Relaxed structures from a DFT study of Pb on Zn's site in ZnO (P63mc)

They can include metastable forms, forms that only their symmetry keeps from distorting, and reference structures, such as a clean host or a free molecule. Many lattices were held, and may come from another functional. Learned potentials proposed many of the starting structures, and made any amorphous part.

A supercell with the defect (70 O, 1 Pb and 69 Zn atoms, charge +2), relaxed in r2SCAN:
140
Lattice="0 11.2078 -5.2115 8.0885 -8.4059 -5.2115 -8.0885 -8.4059 -5.2115" pbc="T T T"
O 0.007 -9.332 -13.634
O 0.005 -3.738 -13.65
Zn 0.008 -7.458 -12.996
Zn -1.598 -4.676 -13.021
Zn 1.618 -4.67 -13
Zn -3.113 -1.894 -13.01
Zn 0.023 -1.876 -13.017
Zn 3.213 -1.875 -13.016
O -3.231 -7.456 -11.065
O -3.253 -1.872 -11.06
O -4.865 0.929 -11.059
O -1.639 0.922 -11.056
O 1.618 0.928 -11.057
O 4.874 0.922 -11.056
O 0.011 -13.086 -11.047
O -1.612 -10.273 -11.045
O 1.618 -10.278 -11.037
O 0.007 -7.465 -11.027
O 3.228 -7.465 -11.028
O -1.618 -4.657 -11.045
O 1.617 -4.669 -11.021
O -0.005 -1.878 -11.04
O 3.24 -1.878 -11.04
Zn 0.01 -14.948 -10.413
Zn -1.588 -12.136 -10.429
Zn 1.618 -12.144 -10.412
Zn 0.006 -9.338 -10.416
Zn -1.615 -6.529 -10.426
Zn 1.618 -6.533 -10.384
Zn -3.232 -3.742 -10.412
Zn 0.002 -3.74 -10.393
Zn 3.233 -3.74 -10.394
Zn -4.787 -0.891 -10.359
Zn -1.613 -0.939 -10.423
Zn 1.618 -0.939 -10.433
Zn 4.849 -0.939 -10.423
Zn -0.01 1.838 -10.446
Zn 3.245 1.838 -10.447
Zn -6.471 1.88 -10.398
Zn -3.235 1.875 -10.415
Zn 6.472 1.874 -10.416
O -1.584 -12.13 -8.452
O -3.207 -9.316 -8.46
O -4.856 -6.537 -8.454
O -1.636 -0.946 -8.453
O 1.618 -0.94 -8.455
O 4.873 -0.946 -8.453
O -0.008 1.827 -8.467
O 3.243 1.825 -8.467
O 1.618 4.536 -8.494
O 1.618 -12.14 -8.44
O 0.005 -9.337 -8.443
O 3.231 -9.338 -8.443
O -1.62 -6.53 -8.45
O 1.618 -6.524 -8.392
O 4.856 -6.529 -8.45
O -6.471 -3.731 -8.431
O -3.252 -3.734 -8.445
O 0.002 -3.737 -8.4
O 3.234 -3.737 -8.4
O 6.488 -3.734 -8.446
O -4.86 -0.927 -8.423
O -6.471 1.872 -8.433
O -3.245 1.868 -8.443
O 6.481 1.868 -8.443
O -4.858 4.669 -8.439
O -1.613 4.672 -8.449
O 4.849 4.673 -8.447
Pb 1.618 6.536 -7.899
Zn -1.604 -10.267 -7.818
Zn 1.618 -10.275 -7.824
Zn 4.84 -10.265 -7.818
Zn -4.815 -10.149 -7.799
Zn -0.017 -7.478 -7.836
Zn 3.253 -7.478 -7.837
Zn -3.232 -7.448 -7.815
Zn -4.856 -4.679 -7.801
Zn -1.64 -4.671 -7.835
Zn 1.617 -4.662 -7.789
Zn 4.876 -4.669 -7.832
Zn -6.473 -1.868 -7.788
Zn -3.242 -1.874 -7.803
Zn 6.479 -1.875 -7.801
Zn -0.006 -1.846 -7.842
Zn 3.242 -1.846 -7.84
Zn -4.861 0.945 -7.787
Zn -1.639 0.913 -7.826
Zn 1.616 0.918 -7.827
Zn 4.876 0.913 -7.827
Zn -0.089 3.637 -7.808
Zn 3.324 3.635 -7.809
Zn -3.258 3.73 -7.809
Zn -1.741 6.511 -7.802
O -0.006 -1.832 -5.851
O 3.241 -1.832 -5.85
O -1.622 0.95 -5.853
O 1.618 0.951 -5.85
O 0.004 3.744 -5.856
O 3.232 3.745 -5.855
O -6.471 -7.483 -5.848
O -3.25 -7.477 -5.841
O -0.028 -7.49 -5.844
O 3.263 -7.491 -5.844
O 6.486 -7.477 -5.841
O -4.864 -4.68 -5.835
O -1.648 -4.679 -5.844
O 4.883 -4.68 -5.843
O -3.241 -1.866 -5.835
O -3.235 3.748 -5.834
O -1.601 6.533 -5.85
O 1.618 6.538 -5.789
O 0.012 9.334 -5.847
O 1.618 -4.667 -5.715
Zn 1.618 -6.612 -5.348
Zn -0.065 -3.694 -5.346
Zn 3.299 -3.694 -5.347
Zn -4.865 -6.543 -5.202
Zn -1.639 -6.547 -5.224
Zn 4.874 -6.547 -5.223
Zn -3.265 -3.731 -5.218
Zn -4.858 -0.931 -5.206
Zn -1.639 -0.909 -5.226
Zn 1.617 -0.911 -5.23
Zn 4.874 -0.91 -5.227
Zn -3.238 1.877 -5.215
Zn -0.006 1.862 -5.214
Zn 3.242 1.861 -5.214
Zn 1.617 4.588 -5.153
Zn -1.619 4.665 -5.2
Zn -0.069 7.516 -5.146
O -0.114 -3.669 -3.281
O 3.35 -3.669 -3.28
O -3.269 -3.723 -3.242
O -1.645 -0.911 -3.249
O 1.618 -0.944 -3.244
O 0.003 1.869 -3.243
Zn -0.038 -1.743 -2.586
Zn 1.617 0.95 -2.607
Zn -1.622 0.958 -2.604
Zn 0.001 3.727 -2.589
